Relaxed structures: LaGaO3/AgTaO3 on SrTiO3(001)

Each layer is strained to the substrate's lattice, and an alloy is one ordered cell. In a superlattice, the layers' middles were held while the interfaces relaxed.

A superlattice of the two layers (Ag11Ga13La13O72Ta11), relaxed in r2SCAN:
120
Lattice="5.524 0 0 0 5.524 0 0 0.3766 46.9392" pbc="T T T"
Ta 5.514 0.041 0.144
O 4.184 1.46 0.142
Ga 2.738 2.807 0.071
O 4.106 4.221 0.135
Ag 2.815 0.103 1.929
Ag 5.502 2.838 1.916
O 2.408 2.775 1.978
O 0.379 5.534 2.007
O 4.339 1.623 3.707
O 3.975 4.39 3.703
Ta 2.752 2.839 3.879
Ta 0.006 0.076 4.011
O 1.568 1.255 4.178
O 1.196 4.029 4.185
Ag 2.759 0.104 5.914
O 5.208 0.103 5.93
O 3.049 2.864 5.916
Ag 5.488 2.859 5.909
O 1.178 1.719 7.688
O 1.584 4.481 7.688
Ta 0 0.137 7.888
Ta 2.762 2.899 7.888
O 3.94 1.316 8.088
O 4.346 4.078 8.088
O 0.28 0.171 9.86
Ag 2.748 0.171 9.86
Ag 0.014 2.933 9.86
O 2.482 2.933 9.86
O 4.346 1.788 11.632
O 3.94 4.55 11.632
Ta 0 0.205 11.832
Ta 2.762 2.967 11.832
O 1.584 1.385 12.032
O 1.178 4.147 12.032
Ag 2.776 0.24 13.804
O 5.244 0.24 13.804
O 3.042 3.002 13.804
Ag 5.51 3.002 13.804
O 1.582 4.615 15.547
O 1.183 1.855 15.596
Ta 0.007 0.279 15.769
Ta 2.771 3.047 15.771
O 3.949 1.461 15.994
O 4.347 4.218 15.965
O 0.298 0.244 17.744
Ag 2.754 0.295 17.716
Ag 0.047 3.086 17.739
O 2.473 3.129 17.745
O 4.396 1.959 19.442
O 3.913 4.76 19.609
Ta 0.009 0.322 19.721
Ta 2.798 3.066 19.722
O 1.655 1.496 19.92
O 1.265 4.354 20.03
O 5.243 0.474 21.639
O 3.098 3.06 21.641
La 2.751 0.245 21.921
Ag 0.005 3.052 21.936
O 1.317 4.401 23.381
O 1.545 1.555 23.514
Ga 0.008 0.337 23.657
Ga 2.759 3.074 23.659
O 4.021 4.601 23.856
O 4.187 1.756 23.957
La 5.508 3.093 25.535
O 0.339 0.316 25.596
La 2.762 0.321 25.617
O 2.404 3.185 25.596
O 4.003 1.61 27.253
O 4.303 4.353 27.263
Ga 5.516 0.378 27.524
Ga 2.772 3.147 27.526
O 1.234 1.908 27.77
O 1.539 4.676 27.818
La 0.031 3.258 29.444
O 5.146 0.331 29.467
La 2.735 0.502 29.467
O 3.14 3.077 29.468
O 1.249 1.893 31.114
O 1.513 4.655 31.114
Ga 0 0.377 31.403
Ga 2.762 3.139 31.403
O 4.011 1.622 31.692
O 4.275 4.384 31.692
O 0.384 0.428 33.345
La 5.494 3.019 33.345
O 2.378 3.19 33.345
La 2.792 5.781 33.345
O 4.011 1.622 34.998
O 4.275 4.384 34.998
Ga 0 0.377 35.287
Ga 2.762 3.139 35.287
O 1.249 1.893 35.576
O 1.513 4.655 35.576
O 5.14 0.325 37.229
La 2.732 0.496 37.229
O 3.146 3.087 37.229
La 0.03 3.258 37.229
O 1.248 1.896 38.889
O 1.514 4.657 38.888
Ga 5.522 0.378 39.165
Ga 2.763 3.14 39.168
O 4.01 1.624 39.461
O 4.274 4.386 39.461
O 0.376 0.431 41.105
La 5.496 3.019 41.108
O 2.386 3.196 41.115
La 2.789 5.78 41.107
O 3.999 1.612 42.786
O 4.287 4.38 42.788
Ga 0.007 0.374 43.036
Ga 2.75 3.137 43.061
O 1.233 1.904 43.32
O 1.515 4.673 43.324
La 2.752 0.448 44.979
O 5.182 0.387 44.995
O 3.112 3.133 44.99
La 5.511 3.201 44.979
O 1.383 1.775 46.581
O 1.354 4.553 46.578
